Relaxed structures: PdRh on amorphous ZrO2

The learned potential PET-MAD made the oxide and the electrode by melting and quenching. DFT then relaxed the atoms toward forces of 0.1 eV/Å.

A periodic stack of oxide and electrode (O84Pd43Rh42Zr42), relaxed in r2SCAN:
211
Lattice="10.5 0 0 0 10.5 0 0 0 26.6112" pbc="T T T"
Zr 3.405 2.484 0.035
Zr 1.121 5.908 0.232
Zr 9.4 9.256 0.577
O 8.111 7.517 0.704
Zr 10.057 2.26 0.756
Zr 6.781 0.959 0.931
O 0.509 4.152 1.005
O 5.23 2.62 1.135
O 0.254 0.283 1.205
O 3.494 0.303 1.159
O 0.252 7.658 1.159
O 5.044 8.006 1.218
O 7.974 2.708 1.332
O 7.683 9.747 1.684
Zr 6.718 4.32 1.764
O 4.837 5.487 1.775
O 2.58 2.58 1.962
O 2.095 5.938 2.144
O 2.565 8.602 2.243
Zr 1.906 0.019 2.413
Zr 7.072 7.822 2.355
Zr 3.865 7.059 2.743
O 10.344 2.462 2.837
O 7.606 5.794 2.825
O 5.894 0.822 2.872
Zr 1.31 4.01 3.042
Zr 4.331 2.311 3.194
Zr 0.805 7.471 3.163
O 10.451 5.619 3.534
O 5.948 3.66 3.588
O 8.706 7.989 3.597
O 0.523 9.464 3.64
O 5.525 7.569 3.841
O 8.558 0.53 4.028
O 2.883 0.827 3.987
O 3.18 3.937 4.059
O 2.506 7.165 4.409
Zr 8.817 6.11 4.66
Zr 6.556 0.503 4.778
Zr 9.539 2.264 4.781
O 0.831 3.386 4.971
O 8.572 4.129 5.06
Zr 9.551 9.535 5.114
O 4.953 1.863 5.165
O 4.995 9.714 5.38
O 10.351 7.499 5.481
Zr 6.364 3.826 5.569
O 7.481 9.255 5.622
O 6.869 6.023 5.658
O 7.46 2.049 5.775
Zr 3.36 0.305 5.935
O 10.27 0.758 5.916
Zr 5.879 7.838 5.923
Zr 2.641 3.802 6.049
Zr 2.135 7.412 6.387
O 1.972 9.453 6.415
O 4.623 4.25 6.461
O 2.51 1.939 6.723
O 4.117 7.415 6.727
O 1.791 5.448 6.783
Pd 9.286 3.954 7.306
Pd 9.13 7.538 7.491
Pd 7.369 9.728 7.773
Pd 9.798 1.092 7.956
Pd 7.243 2.281 8.004
Pd 7.1 5.356 8.098
Pd 5.053 0.677 8.329
Pd 0.445 5.784 8.416
Pd 0.779 9.036 8.372
Pd 4.91 3.646 8.522
Pd 4.96 8.344 8.616
Pd 2.501 1.947 8.787
Rh 2.651 4.552 9.398
Rh 0.004 3.271 9.471
Rh 7.592 7.565 9.612
Rh 2.933 9.84 9.595
Pd 2.499 7.195 9.654
Rh 8.86 9.834 9.852
Rh 8.897 5.353 10.025
Pd 5.187 6.081 9.98
Rh 8.606 1.881 10.129
Pd 0.629 0.526 10.349
Rh 10.205 7.681 10.325
Rh 6.905 3.79 10.432
Pd 6.253 9.835 10.454
Pd 4.27 1.285 10.799
Pd 0.815 5.164 11.043
Rh 1.941 2.7 11.129
Rh 4.357 3.796 11.093
Rh 4.206 8.367 11.311
Rh 6.732 1.55 11.906
Rh 8.105 8.593 11.927
Pd 7.186 6.057 11.967
Pd 9.298 3.611 12.106
Rh 9.102 0.618 12.212
Pd 2.388 10.253 12.194
Pd 1.915 7.137 12.309
Rh 0.11 9.088 12.516
Pd 4.546 6.025 12.638
Pd 9.808 6.473 12.733
Pd 2.457 4.489 12.915
Rh 4.955 10.371 12.896
Pd 6.097 3.778 13.064
Pd 0.706 1.744 13.226
Rh 3.43 2.036 13.271
Rh 6.042 8.04 13.293
Rh 7.325 10.266 13.834
Rh 3.442 8.368 13.873
Pd 8.241 2.26 14.207
Rh 8.195 5.151 14.233
Pd 0.36 4.14 14.383
Pd 8.427 7.927 14.604
Rh 0.801 8.08 14.691
Rh 4.091 4.001 14.84
Pd 9.845 10.397 14.777
Pd 2.031 0.023 14.92
Pd 5.48 1.603 14.934
Rh 2.284 6.059 15.085
Pd 4.918 6.515 15.291
Pd 5.28 9.438 15.404
Rh 2.163 2.57 15.599
Rh 6.441 4.023 15.652
Rh 9.998 6.159 15.844
Rh 9.034 3.713 16.222
Rh 7.732 9.905 16.31
Rh 2.947 8.422 16.358
Rh 7.308 6.388 16.458
Pd 10.479 1.594 16.76
Rh 7.502 1.786 16.753
Pd 3.698 0.444 16.906
Rh 9.869 8.532 17.004
Rh 2.982 4.654 17.072
Pd 4.938 2.719 17.449
Rh 0.611 4.213 17.365
Rh 5.409 7.937 17.476
Pd 1.362 6.813 17.68
Rh 1.267 9.919 17.725
Rh 5.182 5.457 17.771
Rh 7.336 4.155 18.002
Pd 2.258 2.233 18.232
Rh 9.268 5.984 18.248
Pd 6.053 10.483 18.168
Rh 7.766 8.26 18.374
Pd 9.12 0.083 18.55
Pd 3.388 8.714 18.853
O 6.824 3.187 19.66
O 4.758 5.292 19.854
O 5.606 0.463 20.19
O 3.457 2.128 20.239
O 8.561 5.356 20.197
Zr 6.65 6.257 20.289
O 7.193 8.223 20.349
O 8.421 1.242 20.515
O 2.048 4.833 20.53
O 1.223 7.283 20.507
Zr 0.133 5.582 20.564
Zr 0.856 9.33 20.639
Zr 5.093 3.301 20.691
O 10.447 3.402 20.771
Zr 3.253 6.548 20.852
Zr 8.427 3.185 20.974
O 3.086 8.835 20.991
O 1.554 0.66 21.115
Zr 7.287 10.204 21.107
Zr 3.827 0.188 21.163
O 9.442 9.299 21.296
Zr 1.848 2.87 21.391
O 5.211 7.029 21.621
O 6.613 4.614 21.76
O 3.708 3.949 22.136
O 5.828 2.252 22.375
O 10.146 5.761 22.485
O 5.502 9.899 22.539
O 2.925 6.513 22.851
O 3.295 1.014 22.957
O 8.698 3.072 22.99
O 0.919 8.771 22.965
O 7.904 0.11 23.134
Zr 9.378 9.15 23.329
O 1.381 3.345 23.364
Zr 5.579 7.927 23.377
O 7.642 7.865 23.443
Zr 6.295 3.993 23.709
O 10.303 0.438 24.037
Zr 3.05 4.574 23.961
Zr 5.209 1.033 24.071
Zr 9.985 4.644 24.116
O 7.891 5.147 24.214
O 4.979 5.528 24.241
Zr 2.119 7.789 24.248
O 3.927 8.768 24.264
Zr 8.651 1.602 24.435
Zr 1.771 0.713 24.469
O 4.376 3.01 24.61
O 1.412 5.775 24.725
O 6.748 2.228 24.866
O 9.353 8.534 25.316
O 3.669 0.787 25.399
Zr 7.937 6.82 25.416
O 5.934 7.55 25.409
O 9.659 3.033 25.456
O 1.854 9.502 25.518
O 9.759 5.85 25.792
O 1.495 1.97 26.015
O 5.816 10.437 26.039
O 3.168 4.569 26.217
O 2.997 7.258 26.22
O 8.657 0.708 26.395
Zr 4.796 6.092 26.402
Zr 3.955 9.34 26.439
O 6.687 5.262 26.566

A periodic stack of oxide and electrode (O84Pd43Rh42Zr42), relaxed in r2SCAN:
211
Lattice="10.5 0 0 0 10.5 0 0 0 27.0933" pbc="T T T"
Zr 6.707 6.067 0.084
O 6.141 10.164 0.068
Zr 2.451 3.438 0.189
O 3.169 9.188 0.268
Zr 7.446 1.262 0.358
O 4.719 6.536 0.43
O 7.795 7.809 0.4
O 3.427 1.58 0.456
Zr 9.627 3.63 0.556
O 8.606 5.436 0.989
O 0.679 4.907 1.19
O 0.108 7.635 1.227
O 0.611 2.374 1.292
Zr 9.138 9.1 1.545
O 8.056 3.044 1.661
O 2.563 7.012 1.706
O 6.029 1.601 1.938
O 3.607 3.878 1.853
Zr 2.258 9.066 2.042
O 6.175 5.532 2.074
O 8.595 0.568 2.189
O 0.502 10.03 2.253
Zr 4.127 1.875 2.437
Zr 4.154 5.875 2.58
O 3.751 10.32 2.603
Zr 0.664 6.21 2.742
Zr 7.775 4.759 2.91
Zr 0.232 1.389 3.029
O 8.309 8.13 2.987
O 2.166 1.886 3.51
Zr 7.373 1.434 3.687
O 9.607 5.298 3.742
O 4.883 7.416 3.714
O 6.593 3.446 3.837
O 2.196 5.503 3.825
O 6.282 10.147 3.804
O 2.601 8.53 3.949
O 9.282 2.504 3.965
O 0.248 7.548 4.389
Zr 4.449 9.498 4.423
O 4.554 1.621 4.524
O 4.522 4.873 4.584
Zr 7.468 8.699 4.65
O 7.37 6.395 4.797
O 8.544 10.447 4.844
O 0.544 0.741 5.181
Zr 2.516 1.544 5.497
Zr 5.599 3.246 5.648
Zr 9.388 6.34 5.586
Zr 5.43 6.472 5.645
Zr 2.458 4.795 5.745
Zr 1.808 7.948 5.701
O 7.307 2.139 5.783
O 1.055 3.279 5.754
O 3.165 10.146 5.845
O 5.738 8.529 5.859
Zr 9.488 2.765 6.001
O 3.386 6.727 6.18
O 8.796 8.223 6.218
O 0.863 6.104 6.348
O 3.577 3.136 6.382
Zr 9.789 10.111 6.398
O 8.963 4.574 6.527
O 5.953 4.866 6.79
O 0.943 9.128 7.023
O 9.439 1.306 7.412
Pd 3.081 6.523 8.379
Pd 0.232 6.46 8.515
Pd 1.385 4.022 8.629
Pd 5.965 6.145 8.551
Pd 5.414 9.062 8.604
Pd 4.133 3.923 8.726
Pd 9.173 4.209 8.722
Pd 2.688 9.454 8.698
Pd 10.377 9.223 8.934
Pd 5.162 1.464 9.008
Rh 2.526 1.651 9.193
Rh 10.462 1.753 9.151
Rh 9.154 7.589 10.497
Pd 1.417 7.709 10.529
Pd 4.057 7.716 10.501
Rh 6.653 7.677 10.507
Pd 2.573 5.238 10.74
Pd 7.756 5.263 10.687
Pd 6.549 10.441 10.713
Rh 1.263 0.087 10.803
Pd 9.11 0.078 10.759
Rh 10.398 5.242 10.823
Pd 3.908 10.493 10.792
Rh 5.169 5.207 10.865
Pd 6.511 2.801 11.04
Rh 1.233 2.854 11.094
Rh 9.128 2.856 11.099
Rh 3.888 2.842 11.164
Rh 7.843 8.883 12.538
Pd 10.468 8.919 12.514
Rh 2.581 8.989 12.545
Pd 5.221 8.928 12.575
Rh 5.206 1.243 12.85
Rh 7.789 1.237 12.814
Rh 6.502 6.412 12.838
Rh 9.095 6.472 12.845
Pd 2.566 1.253 12.868
Pd 10.434 1.272 12.874
Pd 1.222 6.47 12.855
Pd 3.864 6.468 12.855
Rh 7.807 4.044 13.132
Pd 2.564 4.049 13.23
Pd 10.438 4.047 13.194
Rh 5.183 4.069 13.187
Rh 1.267 10.092 14.57
Rh 3.892 10.135 14.565
Rh 6.502 10.144 14.588
Pd 9.104 10.142 14.557
Pd 6.498 2.427 14.843
Rh 7.788 7.663 14.841
Rh 3.883 2.387 14.902
Rh 9.121 2.469 14.894
Rh 10.366 7.646 14.888
Pd 2.53 7.672 14.878
Pd 5.188 7.668 14.885
Rh 1.256 2.421 14.967
Rh 6.479 5.222 15.234
Rh 9.09 5.256 15.195
Rh 3.873 5.217 15.282
Rh 1.248 5.269 15.269
Rh 2.55 0.722 16.517
Rh 10.449 0.824 16.509
Rh 5.183 0.776 16.615
Pd 7.814 0.888 16.633
Rh 5.212 3.597 16.879
Pd 2.535 3.664 16.946
Rh 7.753 3.666 16.908
Rh 1.197 8.759 16.891
Rh 3.839 8.785 16.948
Rh 6.432 8.806 16.941
Pd 9.07 8.794 16.927
Pd 10.377 3.719 16.963
Rh 5.165 6.456 17.201
Pd 7.786 6.39 17.273
Pd 10.46 6.413 17.34
Rh 2.609 6.532 17.321
Pd 1.206 2.078 18.601
Pd 3.835 1.994 18.682
Rh 6.428 2.086 18.696
Pd 9.043 2.205 18.741
Pd 2.381 10.101 18.838
Pd 10.301 10.263 18.829
Pd 4.019 4.695 18.891
Rh 5.035 10.049 18.878
Pd 7.723 10.114 18.883
O 8.274 8.277 20.175
Zr 2.955 6.915 20.276
O 4.584 8.414 20.254
O 6.291 3.267 20.491
O 1.86 8.741 20.461
O 0.947 6.348 20.6
Zr 10.195 8.116 20.845
O 9.308 3.7 20.91
O 10.137 10.212 20.913
O 3.675 5.125 20.968
Zr 6.539 8.886 20.969
Zr 4.44 3.237 21.379
Zr 3.353 9.915 21.381
O 3.237 1.584 21.675
O 7.53 10.48 21.833
Zr 0.014 4.997 21.887
Zr 7.652 3.372 22.023
O 9.162 6.559 22.015
O 3.293 7.811 22.396
O 5.134 9.8 22.449
O 6.572 7.506 22.542
Zr 9.502 0.061 22.748
O 5.826 2.306 22.838
O 10.416 8.667 22.881
O 1.07 3.571 23.005
O 2.175 10.153 23.022
O 6.523 4.711 23.189
O 8.415 1.933 23.293
O 3.727 3.632 23.37
O 9.049 4.47 23.416
O 1.205 6.16 23.431
Zr 2.292 1.683 23.543
Zr 6.5 0.538 23.558
Zr 7.884 6.262 23.647
Zr 4.921 7.917 23.786
Zr 1.686 8.184 23.77
O 0.297 1.167 23.878
O 8.209 9.912 24.231
Zr 2.367 4.775 24.388
Zr 9.916 2.928 24.562
O 3.738 6.388 24.632
O 3.805 1.206 24.73
Zr 5.481 3.447 24.782
O 5.738 9.593 24.83
O 3.447 8.818 25.009
O 6.39 7.137 25.174
O 8.958 7.075 25.197
O 1.542 2.954 25.376
O 6.324 1.711 25.523
O 1.14 7.867 25.716
O 10.013 4.591 25.845
Zr 7.456 8.933 25.84
O 6.75 4.528 25.935
O 3.921 3.914 25.966
Zr 4.308 0.019 26.255
O 8.972 2.256 26.269
O 1.944 5.54 26.325
Zr 10.399 6.47 26.535
Zr 3.149 7.239 26.502
O 8.705 10.166 26.92

A periodic stack of oxide and electrode (O84Pd43Rh42Zr42), relaxed in r2SCAN:
211
Lattice="10.5 0 0 0 10.5 0 0 0 26.2786" pbc="T T T"
Zr 7.677 2.451 0.093
O 3.123 2.633 0.059
O 9.559 3.819 0.145
Zr 4.064 4.594 0.154
O 5.94 5.684 0.201
O 1.836 8.71 0.457
O 1.008 1.248 0.652
O 8.81 0.965 0.822
O 9.842 9.281 0.821
O 6.3 0.686 0.916
O 3.041 6.211 0.983
O 3.584 0.194 1.234
O 8.305 6.163 1.395
Zr 6.18 7.17 1.563
O 1.41 3.766 1.658
O 7.457 3.487 1.772
O 0.376 6.26 1.816
O 7.41 8.822 1.818
O 4.737 8.529 1.874
Zr 2.667 2.057 2.084
Zr 9.684 4.363 2.236
Zr 9.433 7.756 2.155
Zr 10.161 0.451 2.324
O 4.11 4.18 2.253
Zr 2.646 9.021 2.308
Zr 5.543 10.371 2.747
O 4.599 1.789 2.763
Zr 2.3 5.379 2.821
O 1.708 0.429 2.966
O 10.056 2.397 3.103
Zr 5.952 3.228 3.118
O 0.442 8.887 3.105
O 6.077 6.448 3.383
O 2.578 7.317 3.515
O 6.794 1.36 3.72
O 8.477 4.843 3.703
O 3.863 9.966 3.862
O 0.516 4.765 4.019
O 9.093 10.404 3.967
O 2.398 2.543 4.228
O 8.896 7.538 4.174
O 6.381 9.351 4.519
O 3.07 5.209 4.804
Zr 0.397 2.81 5
O 5.728 3.701 5.003
Zr 2.632 0.488 5.086
Zr 6.468 7.352 5.062
Zr 9.434 5.727 5.212
Zr 10.355 9.043 5.155
Zr 7.586 0.283 5.279
O 0.564 0.814 5.474
O 1.956 9.099 5.55
Zr 2.663 7.114 5.615
O 0.457 7.078 5.792
O 4.671 7.322 5.844
Zr 3.684 3.625 5.974
O 9.284 3.744 6.001
O 7.514 5.876 6.086
O 3.868 1.569 6.247
O 8.646 9.318 6.289
O 1.67 3.51 6.549
O 7.257 1.786 6.643
Zr 7.085 3.832 6.709
O 5.124 4.135 7.331
Pd 9.848 4.593 7.972
Pd 2.055 5.16 8.042
Pd 4.652 6.225 7.995
Pd 3.124 8.601 8.051
Pd 0.726 10.252 8.138
Pd 5.712 0.65 8.199
Rh 3.158 0.997 8.174
Rh 1.054 2.448 8.241
Pd 0.496 7.385 8.203
Pd 8.745 8.983 8.393
Pd 8.364 1.288 8.636
Pd 6.095 8.415 8.564
Rh 7.962 6.408 9.049
Pd 4.133 3.459 9.134
Rh 7.785 3.836 9.399
Rh 5.788 5.245 10.158
Pd 4.226 7.497 10.247
Pd 4.197 10.321 10.237
Rh 1.723 1.039 10.304
Rh 9.982 2.519 10.334
Pd 1.733 8.925 10.319
Rh 6.157 2.207 10.387
Rh 1.791 3.694 10.363
Pd 9.938 5.166 10.448
Rh 1.822 6.325 10.37
Rh 9.777 10.359 10.419
Pd 6.87 10.128 10.469
Rh 9.664 7.763 10.551
Rh 7.076 7.53 11.106
Rh 3.689 2.249 11.368
Rh 8.187 1.553 11.784
Pd 7.767 5.018 11.935
Rh 5.434 3.78 12.342
Pd 2.93 4.862 12.387
Rh 5.213 8.946 12.377
Rh 0.361 3.727 12.499
Rh 5.242 6.345 12.482
Rh 2.896 7.644 12.474
Pd 8.418 9.332 12.457
Pd 0.174 1.049 12.569
Rh 2.944 10.367 12.588
Pd 0.397 6.348 12.663
Pd 0.52 8.965 12.664
Pd 5.572 1.082 12.8
Pd 2.252 2.282 13.512
Pd 7.742 7.087 13.732
Pd 7.507 2.996 13.8
Pd 9.259 4.89 14.183
Rh 8.534 0.665 14.284
Rh 6.594 9.419 14.399
Rh 6.23 5.107 14.572
Rh 3.717 6.167 14.602
Rh 3.78 8.878 14.611
Pd 4.146 3.523 14.692
Rh 1.563 7.546 14.732
Pd 10.376 2.445 14.819
Rh 1.455 4.752 14.794
Pd 9.575 8.796 14.899
Pd 1.374 10.441 14.924
Rh 3.89 0.903 15.087
Rh 6.28 1.283 15.412
Rh 5.635 7.38 15.59
Rh 10.283 6.408 16.032
Rh 2.091 2.374 16.223
Rh 8.028 4.964 16.427
Pd 8.35 2.363 16.533
Rh 7.946 7.531 16.514
Rh 7.979 10.185 16.604
Pd 5.909 3.534 16.703
Pd 3.28 4.724 16.938
Rh 0.798 8.691 16.894
Pd 5.119 9.8 16.859
Pd 3.323 7.656 16.993
Pd 0.047 3.963 17.119
Rh 10.419 0.61 17.201
Rh 2.486 10.437 17.421
Rh 4.168 1.877 17.649
Pd 5.591 5.963 17.712
Pd 1.294 6.253 18.04
Pd 6.714 1.033 18.317
Rh 9.238 8.836 18.285
Rh 9.148 6.257 18.354
Pd 6.596 8.331 18.545
Pd 1.623 2.4 18.724
Pd 9.361 2.253 19.054
O 2.471 10.264 19.515
O 5.01 1.76 19.592
O 4.934 4.923 19.602
O 4.716 8.2 19.812
O 1.882 5.538 19.926
Zr 4.516 10.201 19.869
Zr 3.76 6.465 20.051
O 10.212 8.966 20.13
O 7.539 3.836 20.245
O 9.704 5.45 20.236
Zr 0.685 0.297 20.367
Zr 5.64 3.373 20.663
Zr 0.546 7.079 20.72
Zr 0.569 3.935 20.792
Zr 8.137 8.965 21.024
O 6.416 10.03 20.998
O 1.583 2.188 21.063
O 7.069 6.961 21.159
O 2.251 7.89 21.338
Zr 8.181 5.099 21.623
O 9.175 0.301 21.718
O 4.038 0.062 21.873
O 4.148 6.089 22
O 9.537 7.477 22.059
O 4.059 3.233 22.177
O 9.473 3.457 22.184
O 1.114 5.316 22.222
O 1.463 10.393 22.2
O 6.739 1.999 22.334
O 6.3 4.667 22.353
Zr 2.758 1.517 22.779
Zr 5.951 6.879 22.786
O 7.393 8.814 23.011
Zr 5.849 10.342 23.038
Zr 8.833 1.677 23.104
O 4.73 8.497 23.127
Zr 2.651 8.791 23.126
Zr 2.82 4.964 23.323
O 7.801 6.203 23.674
O 1.964 3.049 23.818
Zr 5.804 3.183 23.824
O 4.633 1.433 23.927
Zr 9.174 7.917 24.024
O 2.725 6.941 24.178
O 0.785 8.465 24.308
O 4.57 4.756 24.423
O 2.537 0.05 24.503
O 10.39 1.652 24.549
O 7.432 1.169 24.611
O 7.625 3.794 24.721
O 9.201 9.85 24.679
O 5.739 9.838 25.143
O 9.991 6.422 25.278
O 2.017 4.876 25.4
Zr 0.594 10.238 25.463
O 7.712 7.796 25.65
Zr 1.009 3.031 25.745
Zr 8.097 5.591 25.692
Zr 1.48 6.886 25.827
Zr 4.611 0.883 25.944
O 5.58 2.821 25.969
Zr 7.66 9.82 26.155

A periodic stack of oxide and electrode (O84Pd43Rh42Zr42), relaxed in r2SCAN:
211
Lattice="10.5 0 0 0 10.5 0 0 0 26.3759" pbc="T T T"
Zr 2.933 9.739 0.003
O 5.389 4.407 0.072
O 7.436 0.611 0.163
Zr 7.138 5.787 0.204
O 1.862 6.204 0.193
Zr 6.326 2.408 0.335
O 7.978 3.663 0.273
Zr 3.891 6.089 0.478
O 7.903 7.774 0.915
O 9.855 1.848 0.998
O 10.405 4.361 1.196
O 3.559 8.096 1.286
O 9.743 9.656 1.259
O 2.039 0.107 1.492
O 4.825 1.905 1.713
O 10.389 7.225 1.806
O 5.831 9.603 1.838
O 3.043 4.658 1.913
O 5.407 6.327 1.982
O 7.807 5.32 2.142
Zr 1.149 5.651 2.154
O 7.222 2.316 2.313
Zr 0.38 0.624 2.421
Zr 8.883 3.523 2.429
Zr 4.899 8.117 2.828
Zr 3.57 2.946 2.937
Zr 8.898 8.41 2.852
Zr 6.239 0.741 3.143
O 1.752 2.068 3.193
O 8.029 10.269 3.357
O 7.062 7.69 3.55
O 9.717 1.988 3.712
O 10.495 4.586 3.718
Zr 6.528 5.541 3.73
O 2.139 6.772 3.654
O 10.434 9.681 3.882
O 5.088 4.074 3.969
O 4.542 1.51 4.307
O 7.987 4.181 4.353
O 5.409 9.56 4.382
O 9.821 7.22 4.457
O 4.907 6.842 4.601
O 2.628 3.805 4.841
Zr 0.756 2.886 4.94
Zr 1.231 8.046 4.92
O 2.504 9.579 4.934
Zr 8.94 0.526 5.145
O 7.096 1.543 5.147
Zr 9.265 5.453 5.333
Zr 3.544 5.512 5.454
O 7.349 6.223 5.638
Zr 6.571 8.134 5.65
Zr 5.491 2.767 5.749
Zr 4.089 10.337 5.774
O 8.15 9.315 5.926
O 0.203 1.225 5.957
O 2.206 6.786 6.246
O 10.336 4.104 6.306
O 4.843 4.519 6.553
O 4.968 8.822 6.777
O 4.527 1.489 6.87
Pd 1.223 4.79 7.763
Pd 0.92 7.49 7.802
Pd 0.844 10.19 7.804
Pd 8.771 7.232 7.947
Pd 8.696 10.071 7.954
Pd 5.987 7.257 8.19
Pd 6.027 10.174 8.215
Pd 6.138 3.368 9.607
Rh 0.827 3.34 9.746
Rh 8.816 3.323 9.669
Rh 3.437 3.425 9.732
Pd 10.045 0.931 9.832
Pd 2.234 0.964 9.824
Pd 7.438 5.739 9.784
Rh 10.092 5.826 9.755
Pd 2.271 5.959 9.814
Rh 10.132 8.644 9.793
Pd 2.291 8.734 9.798
Rh 7.385 0.987 9.969
Rh 4.819 5.787 10.025
Rh 7.466 8.659 9.953
Rh 4.816 1.031 10.087
Rh 4.86 8.697 10.067
Pd 0.922 7.347 11.804
Rh 3.552 7.349 11.83
Rh 6.187 7.301 11.842
Pd 8.808 7.301 11.806
Rh 0.938 9.982 11.829
Pd 8.805 9.961 11.849
Rh 0.872 2.075 11.905
Rh 3.456 2.109 11.946
Rh 8.773 2.102 11.915
Pd 0.897 4.716 11.882
Rh 3.513 4.709 11.909
Rh 6.157 4.699 11.947
Pd 8.781 4.705 11.889
Rh 3.528 9.998 11.859
Rh 6.175 9.986 11.886
Rh 6.157 2.107 11.985
Rh 7.474 6.041 13.84
Rh 2.234 0.778 13.898
Rh 4.813 0.773 13.885
Rh 7.431 0.779 13.865
Pd 10.123 0.771 13.864
Pd 4.807 3.393 13.926
Rh 7.46 3.398 13.852
Pd 10.101 3.406 13.912
Pd 2.213 6.045 13.887
Pd 4.83 6.033 13.888
Rh 10.098 6.025 13.923
Rh 7.439 8.637 13.866
Pd 10.115 8.631 13.862
Rh 2.235 8.688 13.85
Pd 4.838 8.669 13.85
Pd 2.202 3.409 13.953
Rh 6.187 7.353 15.85
Rh 6.15 9.944 15.85
Rh 3.525 2.091 15.945
Rh 6.155 2.059 15.85
Pd 8.826 2.091 15.866
Pd 6.187 4.705 15.858
Pd 8.81 4.737 15.924
Rh 0.908 7.325 15.86
Pd 8.812 7.349 15.909
Pd 3.515 7.357 15.889
Pd 0.936 9.946 15.913
Pd 8.81 9.928 15.854
Rh 3.539 10 15.887
Rh 0.951 2.121 15.975
Rh 0.909 4.722 15.995
Rh 3.479 4.685 15.993
Rh 7.505 0.762 17.7
Rh 4.877 6.021 17.749
Rh 4.928 0.786 17.841
Pd 10.116 0.756 17.896
Pd 4.882 3.409 17.898
Rh 10.283 3.408 17.873
Pd 7.478 6.054 17.93
Pd 7.496 8.695 17.933
Pd 2.326 0.815 17.956
Pd 7.544 3.366 17.967
Pd 2.306 5.929 17.987
Pd 10.186 6.104 18.028
Pd 2.144 8.59 17.95
Pd 4.852 8.626 17.977
O 10.228 10.104 19.679
O 10.28 3.147 19.887
O 5.034 0.583 19.964
O 2.35 1.477 20.05
O 7.054 6.115 19.985
Zr 7.037 0.611 20.223
O 10.029 6.735 20.175
O 2.161 8.286 20.206
O 4.66 8.318 20.25
O 4.392 4.576 20.434
Zr 6.427 4.284 20.542
O 7.319 2.521 20.62
Zr 0.258 1.337 20.719
O 1.914 5.031 20.699
Zr 0.195 8.558 20.727
Zr 3.315 6.61 20.834
Zr 10.346 4.903 20.94
Zr 3.426 10.157 20.872
Zr 6.487 7.674 20.955
O 7.681 9.294 20.984
Zr 3.001 3.2 21.143
O 8.982 1.028 21.682
O 8.347 4.608 21.738
O 1.489 10.172 21.817
O 1.135 2.646 22.141
O 5.024 6.669 22.167
O 3.684 1.53 22.308
O 6.485 0.67 22.454
O 5.967 3.634 22.456
O 2.38 7.184 22.611
O 7.616 7.411 22.73
O 10.052 8.888 22.651
O 4.08 9.402 22.712
Zr 7.743 2.392 22.86
O 0.078 5.467 22.871
O 3.139 4.09 23.027
Zr 8.133 9.643 23.061
Zr 8.517 5.713 23.507
Zr 1.556 9.051 23.632
Zr 4.844 0.662 23.859
Zr 4.777 7.702 23.934
Zr 2.048 2.312 23.994
O 8.558 0.822 24.12
O 8.866 3.627 24.078
Zr 5.006 4.077 24.183
Zr 1.768 5.844 24.194
O 6.223 9.266 24.156
O 2.587 0.277 24.442
O 6.719 5.376 24.457
O 0.527 7.351 24.528
O 6.313 2.288 24.591
O 3.874 5.809 24.746
O 3.901 2.441 24.887
O 3.065 8.219 24.921
O 0.332 1.741 25.02
O 1.284 4.042 24.975
O 8.604 9.013 25.182
O 9.021 6 25.587
O 0.731 9.526 25.581
Zr 9.975 3.474 25.779
Zr 9.519 0.37 25.864
O 5.624 7.344 25.905
O 4.783 10.386 25.861
Zr 9.997 7.809 26.248
Zr 6.676 9.233 26.263
